Relaxed crystal structures

Tb3Cr3Te4 (R-3m), relaxed in r2SCAN:
{"group": "R-3m", "cell": {"a": 4.422, "c": 43.136}, "sites": [["Cr", "3a", 0, 0, 0], ["Cr", "6c", 0, 0, 0.3115], ["Tb", "3b", 0, 0, 0.5], ["Tb", "6c", 0, 0, 0.0847], ["Te", "6c", 0, 0, 0.3779], ["Te", "6c", 0, 0, 0.2074]]}

Tb3Cr3Te4 (P4mm), relaxed in r2SCAN:
{"group": "P4mm", "cell": {"a": 4.245, "c": 13.762}, "sites": [["Cr", "2c", 0.5, 0, 0], ["Cr", "1a", 0, 0, 0.1645], ["Te", "1b", 0.5, 0.5, 0.1351], ["Tb", "1b", 0.5, 0.5, 0.3516], ["Te", "1a", 0, 0, 0.3758], ["Tb", "1a", 0, 0, 0.6287], ["Te", "1b", 0.5, 0.5, 0.5821], ["Tb", "1b", 0.5, 0.5, 0.8064], ["Te", "1a", 0, 0, 0.8548]]}

Tb3Cr3Ge2Te2 (P4mm), relaxed in r2SCAN:
{"group": "P4mm", "cell": {"a": 4.181, "c": 13.177}, "sites": [["Cr", "2c", 0.5, 0, 0], ["Cr", "1a", 0, 0, 0.1512], ["Ge", "1b", 0.5, 0.5, 0.1213], ["Tb", "1b", 0.5, 0.5, 0.3325], ["Te", "1a", 0, 0, 0.3753], ["Tb", "1a", 0, 0, 0.6408], ["Te", "1b", 0.5, 0.5, 0.5851], ["Tb", "1b", 0.5, 0.5, 0.8232], ["Ge", "1a", 0, 0, 0.8675]]}

Tb13Cr3Ge2Te12 (P4mm), relaxed in r2SCAN:
{"group": "P4mm", "cell": {"a": 4.255, "c": 45.025}, "sites": [["Cr", "2c", 0.5, 0, 0], ["Cr", "1a", 0, 0, 0.0433], ["Ge", "1b", 0.5, 0.5, 0.0346], ["Tb", "1b", 0.5, 0.5, 0.0965], ["Te", "1a", 0, 0, 0.1079], ["Tb", "1a", 0, 0, 0.183], ["Te", "1b", 0.5, 0.5, 0.1696], ["Tb", "1b", 0.5, 0.5, 0.2381], ["Te", "1a", 0, 0, 0.2519], ["Tb", "1a", 0, 0, 0.326], ["Te", "1b", 0.5, 0.5, 0.3118], ["Tb", "1b", 0.5, 0.5, 0.3805], ["Te", "1a", 0, 0, 0.3947], ["Tb", "1a", 0, 0, 0.4685], ["Te", "1b", 0.5, 0.5, 0.4543], ["Tb", "1b", 0.5, 0.5, 0.5229], ["Te", "1a", 0, 0, 0.5371], ["Tb", "1a", 0, 0, 0.611], ["Te", "1b", 0.5, 0.5, 0.5967], ["Tb", "1b", 0.5, 0.5, 0.6654], ["Te", "1a", 0, 0, 0.6796], ["Tb", "1a", 0, 0, 0.7533], ["Te", "1b", 0.5, 0.5, 0.7393], ["Tb", "1b", 0.5, 0.5, 0.8081], ["Te", "1a", 0, 0, 0.8218], ["Tb", "1a", 0, 0, 0.8957], ["Te", "1b", 0.5, 0.5, 0.8811], ["Tb", "1b", 0.5, 0.5, 0.9502], ["Ge", "1a", 0, 0, 0.9617]]}

TbTe (P4/nmm), relaxed in r2SCAN:
{"group": "P4/nmm", "origin": 1, "cell": {"a": 4.276, "c": 6.398}, "sites": [["Tb", "2c", 0, 0.5, 0.1933], ["Te", "2c", 0, 0.5, 0.7106]]}

Ca2TbCr3Te4 (P4mm), relaxed in r2SCAN:
{"group": "P4mm", "cell": {"a": 4.371, "c": 13.972}, "sites": [["Cr", "2c", 0.5, 0, 0], ["Cr", "1a", 0, 0, 0.1494], ["Te", "1b", 0.5, 0.5, 0.1347], ["Ca", "1b", 0.5, 0.5, 0.362], ["Te", "1a", 0, 0, 0.3555], ["Ca", "1a", 0, 0, 0.5855], ["Te", "1b", 0.5, 0.5, 0.5933], ["Tb", "1b", 0.5, 0.5, 0.8266], ["Te", "1a", 0, 0, 0.8112]]}

Tb3FeCr2Te4 (P4mm), relaxed in r2SCAN:
{"group": "P4mm", "cell": {"a": 4.249, "c": 13.489}, "sites": [["Cr", "2c", 0.5, 0, 0], ["Fe", "1a", 0, 0, 0.1302], ["Te", "1b", 0.5, 0.5, 0.1313], ["Tb", "1b", 0.5, 0.5, 0.3558], ["Te", "1a", 0, 0, 0.3527], ["Tb", "1a", 0, 0, 0.6231], ["Te", "1b", 0.5, 0.5, 0.5808], ["Tb", "1b", 0.5, 0.5, 0.8066], ["Te", "1a", 0, 0, 0.8557]]}

TbCr3Te3 (P-3m1), relaxed in r2SCAN:
{"group": "P-3m1", "cell": {"a": 5.698, "c": 6.23}, "sites": [["Cr", "3e", 0.5, 0, 0], ["Te", "1a", 0, 0, 0], ["Tb", "1b", 0, 0, 0.5], ["Te", "2d", "1/3", "2/3", 0.3659]]}

Tb3Cr3Te4 (Pm), relaxed in r2SCAN:
{"group": "Pm", "cell": {"a": 5.277, "b": 11.154, "c": 5.324, "beta": 112.16}, "sites": [["Tb", "1a", 0, 0, 0], ["Tb", "2c", 0.353, 0.2698, 0.616], ["Cr", "1b", 0.0778, 0.5, 0.3064], ["Cr", "1b", 0.1415, 0.5, 0.8046], ["Cr", "1b", 0.6308, 0.5, 0.8941], ["Te", "1a", 0.3536, 0, 0.639], ["Te", "1b", 0.604, 0.5, 0.3877], ["Te", "2c", 0.989, 0.2779, 0.9885]]}

Tb2Cu3Cr3Te6 (P-3m1), relaxed in r2SCAN:
{"group": "P-3m1", "cell": {"a": 5.561, "c": 12.558}, "sites": [["Cr", "3e", 0.5, 0, 0], ["Cu", "3f", 0.5, 0, 0.5], ["Te", "1a", 0, 0, 0], ["Te", "1b", 0, 0, 0.5], ["Tb", "2c", 0, 0, 0.2557], ["Te", "2d", "1/3", "2/3", 0.1814], ["Te", "2d", "1/3", "2/3", 0.6766]]}

Tb2Pt3Cr3Te6 (P-3m1), relaxed in r2SCAN:
{"group": "P-3m1", "cell": {"a": 5.595, "c": 12.619}, "sites": [["Cr", "3e", 0.5, 0, 0], ["Pt", "3f", 0.5, 0, 0.5], ["Te", "1a", 0, 0, 0], ["Te", "1b", 0, 0, 0.5], ["Tb", "2c", 0, 0, 0.2543], ["Te", "2d", "1/3", "2/3", 0.1793], ["Te", "2d", "1/3", "2/3", 0.6816]]}
